Relaxed crystal structures

YbBO3 (R-3c), relaxed in r2SCAN:
{"group": "R-3c", "cell": {"a": 4.924, "c": 16.303}, "sites": [["Yb", "6b", 0, 0, 0], ["B", "6a", 0, 0, 0.25], ["O", "18e", 0.2798, 0, 0.25]]}
